Relaxed structures from a DFT study of TaCp(CO)4 adsorbed on Si-terminated TaSi2(10-12)

They can include metastable forms and reference structures, such as a clean host or a free molecule. Learned potentials proposed many of the starting structures, and made any amorphous part.

A slab (C9H5O4Si80Ta37), relaxed in rev-vdW-DF2 with the first 60 atoms held:
135
Lattice="14.3049 0 0 -1.4219 14.2341 0 0 0 25" pbc="T T F"
Si 10.787 1.638 6
Si 6.519 2.264 6.038
Si -0.297 5.197 6
Si 9.74 5.822 6.038
Si 2.923 8.755 6
Si 12.961 9.381 6.038
Si 6.144 12.314 6
Si 1.877 12.939 6.038
Si 13.721 0.529 6.488
Si 2.636 4.087 6.488
Si 5.857 7.646 6.488
Si 9.078 11.204 6.488
Ta 8.317 0.564 6.88
Si 4.068 1.101 6.86
Ta 11.538 4.123 6.88
Si 7.289 4.66 6.86
Ta 0.454 7.681 6.88
Si 10.509 8.218 6.86
Ta 3.675 11.24 6.88
Si -0.575 11.777 6.86
Ta 0.257 3.004 7.31
Ta 3.478 6.563 7.31
Ta 6.698 10.121 7.31
Ta 9.919 13.68 7.31
Ta 1.67 0.107 7.74
Ta 4.891 3.665 7.74
Ta 8.112 7.224 7.74
Ta 11.332 10.782 7.74
Si 9.069 3.049 7.759
Si 12.289 6.607 7.759
Si 1.205 10.166 7.759
Si 4.426 13.724 7.759
Si 12.182 1.921 8.132
Si 1.098 5.48 8.132
Si 4.319 9.038 8.132
Si 7.539 12.597 8.132
Si 6.761 2.045 8.581
Si 2.493 2.671 8.62
Si 9.981 5.604 8.581
Si 5.714 6.229 8.62
Si 13.202 9.162 8.581
Si 8.935 9.788 8.62
Si 2.118 12.721 8.581
Si 12.156 13.346 8.62
Si 9.695 0.936 9.069
Si 12.915 4.494 9.069
Si 1.831 8.053 9.069
Si 5.052 11.611 9.069
Si 0.042 1.508 9.442
Si 3.263 5.067 9.442
Si 6.483 8.625 9.442
Si 9.704 12.184 9.442
Ta 4.291 0.971 9.461
Ta 7.512 4.53 9.461
Ta 10.733 8.088 9.461
Ta -0.351 11.647 9.461
Ta 10.536 3.411 9.891
Ta -0.548 6.97 9.891
Ta 2.672 10.528 9.891
Ta 5.893 14.087 9.891
Ta 11.947 0.513 10.297
Si 5.049 3.444 10.337
Ta 0.851 4.078 10.286
Si 8.266 6.997 10.316
Ta 4.09 7.635 10.31
Si 11.49 10.559 10.312
Ta 7.313 11.189 10.303
Si 0.396 14.117 10.301
Si 8.194 2.325 10.707
Si 11.395 5.886 10.693
Si 0.319 9.445 10.699
Si 3.544 12.992 10.711
Si 8.139 13.732 11.107
Si 2.684 2.465 11.204
Si 12.774 3.076 11.154
Si 1.699 6.633 11.172
Si 4.914 10.199 11.186
Si 5.921 5.991 11.268
Si 9.142 9.57 11.261
Si 12.361 13.131 11.261
Si 5.686 1.335 11.604
Si 8.859 4.912 11.713
Si 12.087 8.476 11.712
Si 1.01 12.038 11.718
Ta 0.285 1.412 12.022
Ta 3.502 4.927 12.046
Ta 6.724 8.519 12.024
Ta 9.946 12.074 12.019
Si 10.406 1.934 12.205
Si 13.63 5.482 12.21
Si 2.54 9.04 12.222
Si 5.713 12.658 12.278
Ta 3.303 0.259 12.367
Ta 9.758 7.341 12.392
Ta 12.987 10.903 12.386
Ta 6.545 3.752 12.46
Ta 11.13 4.484 12.836
Ta 0.049 8.031 12.835
Ta 3.271 11.593 12.85
Si 12.221 0.309 12.93
Ta 7.942 0.974 12.879
Si 1.124 3.825 12.926
Si 7.525 10.965 12.94
Si 4.371 7.342 12.957
Si 10.594 9.78 13.24
Si -0.475 13.34 13.236
Si 4.138 2.633 13.323
Si 7.368 6.212 13.26
Si 8.206 13.38 13.478
Si 12.868 2.757 13.556
Si 1.675 6.202 13.579
Si 12.092 6.881 13.618
Si 4.875 9.736 13.585
Si 1.006 10.44 13.628
Si 8.922 3.304 13.691
Si 4.047 14.088 13.703
O 5.674 2.584 14.297
C 6.37 1.327 14.523
H 11.069 1.622 15.507
C 6.217 13.559 15.935
Ta 7.964 1.438 16.073
C 7.327 3.497 16.145
O 6.001 12.434 16.063
C 10.4 1.561 16.364
O 6.919 4.534 16.428
H 8.811 13.595 16.712
H 10.009 3.706 16.816
C 9.936 0.371 16.986
C 9.826 2.66 17.05
C 6.278 1.257 17.234
O 5.352 1.167 17.922
C 9.071 0.732 18.071
C 9.002 2.155 18.11
H 8.596 0.045 18.765
H 8.462 2.752 18.84

A slab (C9H5O4Si80Ta37), relaxed in rev-vdW-DF2 with the first 60 atoms held:
135
Lattice="14.3049 0 0 -1.4219 14.2341 0 0 0 25" pbc="T T F"
Si 10.787 1.638 6
Si 6.519 2.264 6.038
Si -0.297 5.197 6
Si 9.74 5.822 6.038
Si 2.923 8.755 6
Si 12.961 9.381 6.038
Si 6.144 12.314 6
Si 1.877 12.939 6.038
Si 13.721 0.529 6.488
Si 2.636 4.087 6.488
Si 5.857 7.646 6.488
Si 9.078 11.204 6.488
Ta 8.317 0.564 6.88
Si 4.068 1.101 6.86
Ta 11.538 4.123 6.88
Si 7.289 4.66 6.86
Ta 0.454 7.681 6.88
Si 10.509 8.218 6.86
Ta 3.675 11.24 6.88
Si -0.575 11.777 6.86
Ta 0.257 3.004 7.31
Ta 3.478 6.563 7.31
Ta 6.698 10.121 7.31
Ta 9.919 13.68 7.31
Ta 1.67 0.107 7.74
Ta 4.891 3.665 7.74
Ta 8.112 7.224 7.74
Ta 11.332 10.782 7.74
Si 9.069 3.049 7.759
Si 12.289 6.607 7.759
Si 1.205 10.166 7.759
Si 4.426 13.724 7.759
Si 12.182 1.921 8.132
Si 1.098 5.48 8.132
Si 4.319 9.038 8.132
Si 7.539 12.597 8.132
Si 6.761 2.045 8.581
Si 2.493 2.671 8.62
Si 9.981 5.604 8.581
Si 5.714 6.229 8.62
Si 13.202 9.162 8.581
Si 8.935 9.788 8.62
Si 2.118 12.721 8.581
Si 12.156 13.346 8.62
Si 9.695 0.936 9.069
Si 12.915 4.494 9.069
Si 1.831 8.053 9.069
Si 5.052 11.611 9.069
Si 0.042 1.508 9.442
Si 3.263 5.067 9.442
Si 6.483 8.625 9.442
Si 9.704 12.184 9.442
Ta 4.291 0.971 9.461
Ta 7.512 4.53 9.461
Ta 10.733 8.088 9.461
Ta -0.351 11.647 9.461
Ta 10.536 3.411 9.891
Ta -0.548 6.97 9.891
Ta 2.672 10.528 9.891
Ta 5.893 14.087 9.891
Ta 11.957 0.522 10.337
Si 5.04 3.444 10.315
Ta 0.862 4.074 10.296
Si 8.258 6.998 10.312
Ta 4.087 7.636 10.303
Si 11.495 10.575 10.32
Ta 7.298 11.193 10.272
Si 0.422 14.119 10.321
Si 8.181 2.335 10.697
Si 11.4 5.882 10.697
Si 0.326 9.444 10.696
Si 3.535 12.995 10.697
Si 12.395 13.127 11.133
Si 12.763 3.086 11.169
Si 1.693 6.641 11.174
Si 9.105 9.566 11.235
Si 4.913 10.217 11.178
Si 8.137 13.743 11.165
Si 2.702 2.451 11.258
Si 5.918 6.014 11.258
Si 5.637 1.364 11.717
Si 8.858 4.915 11.724
Si 12.116 8.462 11.688
Si 0.978 12.024 11.76
Ta 0.251 1.426 12.008
Ta 3.498 4.961 12.03
Ta 6.717 8.526 12.017
Ta 9.975 12.088 12.117
Si 10.374 1.942 12.177
Si 13.625 5.485 12.209
Si 2.549 9.039 12.197
Si 5.755 12.595 12.22
Ta 3.332 0.221 12.415
Ta 6.531 3.79 12.391
Ta 9.762 7.343 12.376
Ta 12.941 10.927 12.421
Ta 7.919 0.934 12.816
Ta 11.127 4.466 12.835
Ta 0.05 8.032 12.837
Ta 3.251 11.599 12.843
Si 1.112 3.839 12.934
Si 4.363 7.368 12.95
Si 7.552 10.975 12.865
Si 12.291 0.253 13.058
Si 7.369 6.228 13.246
Si -0.498 13.473 13.156
Si 4.133 2.664 13.253
Si 10.616 9.756 13.257
Si 12.819 2.719 13.589
Si 8.857 3.317 13.633
Si 1.689 6.216 13.578
Si 12.092 6.856 13.614
Si 4.857 9.733 13.573
Si 1.031 10.376 13.62
Si 8.477 13.765 13.64
Si 4.248 13.988 13.622
C 11.268 12.79 13.937
O 12.678 12.42 14.089
C 11.172 10.113 15.13
H 6.598 11.667 15.39
Ta 9.77 12.023 15.436
H 8.066 9.387 15.456
O 11.842 9.466 15.871
C 9.705 14.064 15.868
C 7.44 11.46 16.048
C 8.211 10.264 16.085
O 11.124 0.893 16.34
C 11.492 12.336 16.537
C 7.935 12.34 17.048
C 9.182 10.407 17.126
O 12.448 12.504 17.154
H 7.539 13.327 17.272
H 9.905 9.658 17.432
C 9 11.686 17.725
H 9.569 12.09 18.559

A slab (C9H5O4Si80Ta37), relaxed in rev-vdW-DF2 with the first 60 atoms held:
135
Lattice="14.3049 0 0 -1.4219 14.2341 0 0 0 25" pbc="T T F"
Si 10.787 1.638 6
Si 6.519 2.264 6.038
Si -0.297 5.197 6
Si 9.74 5.822 6.038
Si 2.923 8.755 6
Si 12.961 9.381 6.038
Si 6.144 12.314 6
Si 1.877 12.939 6.038
Si 13.721 0.529 6.488
Si 2.636 4.087 6.488
Si 5.857 7.646 6.488
Si 9.078 11.204 6.488
Ta 8.317 0.564 6.88
Si 4.068 1.101 6.86
Ta 11.538 4.123 6.88
Si 7.289 4.66 6.86
Ta 0.454 7.681 6.88
Si 10.509 8.218 6.86
Ta 3.675 11.24 6.88
Si -0.575 11.777 6.86
Ta 0.257 3.004 7.31
Ta 3.478 6.563 7.31
Ta 6.698 10.121 7.31
Ta 9.919 13.68 7.31
Ta 1.67 0.107 7.74
Ta 4.891 3.665 7.74
Ta 8.112 7.224 7.74
Ta 11.332 10.782 7.74
Si 9.069 3.049 7.759
Si 12.289 6.607 7.759
Si 1.205 10.166 7.759
Si 4.426 13.724 7.759
Si 12.182 1.921 8.132
Si 1.098 5.48 8.132
Si 4.319 9.038 8.132
Si 7.539 12.597 8.132
Si 6.761 2.045 8.581
Si 2.493 2.671 8.62
Si 9.981 5.604 8.581
Si 5.714 6.229 8.62
Si 13.202 9.162 8.581
Si 8.935 9.788 8.62
Si 2.118 12.721 8.581
Si 12.156 13.346 8.62
Si 9.695 0.936 9.069
Si 12.915 4.494 9.069
Si 1.831 8.053 9.069
Si 5.052 11.611 9.069
Si 0.042 1.508 9.442
Si 3.263 5.067 9.442
Si 6.483 8.625 9.442
Si 9.704 12.184 9.442
Ta 4.291 0.971 9.461
Ta 7.512 4.53 9.461
Ta 10.733 8.088 9.461
Ta -0.351 11.647 9.461
Ta 10.536 3.411 9.891
Ta -0.548 6.97 9.891
Ta 2.672 10.528 9.891
Ta 5.893 14.087 9.891
Ta 11.946 0.511 10.292
Ta 0.858 4.06 10.309
Si 8.285 7.009 10.312
Ta 4.083 7.617 10.328
Si 11.492 10.562 10.308
Ta 7.311 11.196 10.291
Si 0.4 14.112 10.308
Si 5.049 3.448 10.351
Si 8.195 2.322 10.692
Si 11.397 5.883 10.691
Si 0.313 9.439 10.69
Si 3.544 12.989 10.691
Si 2.746 2.46 11.139
Si 4.908 10.182 11.133
Si 12.777 3.056 11.156
Si 1.706 6.638 11.195
Si 9.152 9.575 11.242
Si 8.134 13.757 11.167
Si 5.934 6.014 11.254
Si 12.352 13.132 11.256
Si 5.66 1.324 11.671
Si 8.864 4.888 11.74
Si 12.083 8.482 11.719
Si 0.999 12.025 11.71
Ta 0.289 1.393 12.04
Ta 6.732 8.553 12.006
Ta 9.941 12.084 12.027
Ta 3.523 4.938 12.1
Si 13.55 5.503 12.13
Si 10.409 1.915 12.188
Si 2.525 9.043 12.21
Si 5.756 12.612 12.21
Ta 3.312 0.207 12.374
Ta 9.768 7.345 12.383
Ta 12.979 10.899 12.383
Ta 6.542 3.767 12.462
Ta 7.921 0.914 12.832
Ta 11.135 4.471 12.83
Ta 0.046 8.02 12.813
Ta 3.267 11.609 12.834
Si 12.231 0.296 12.934
Si 1.107 3.841 12.948
Si 7.58 11.001 12.923
Si 4.432 7.492 12.973
Si 7.364 6.343 13.225
Si 10.571 9.778 13.243
Si -0.502 13.31 13.241
Si 3.123 2.548 13.536
Si 5.159 10.063 13.527
Si 12.858 2.723 13.57
Si 8.936 3.261 13.637
Si 1.589 6.123 13.638
Si 12.092 6.879 13.622
Si 0.997 10.416 13.623
Si 8.185 13.388 13.58
Si 4.217 14.006 13.631
C 4.417 3.98 13.907
O 5.649 3.438 14.206
C 6.449 6.115 15.02
H 2.952 8.967 15.178
Ta 3.93 5.924 15.289
C 2.332 4.655 15.784
C 3.276 8.222 15.902
O 7.13 6.214 15.997
H 5.491 8.552 16.02
O 1.511 4.018 16.297
C 4.84 4.417 16.406
C 4.608 8.012 16.354
H 1.349 7.254 16.48
C 2.429 7.317 16.595
O 5.292 3.614 17.093
C 4.589 6.988 17.339
C 3.236 6.559 17.497
H 5.455 6.614 17.877
H 2.88 5.816 18.206
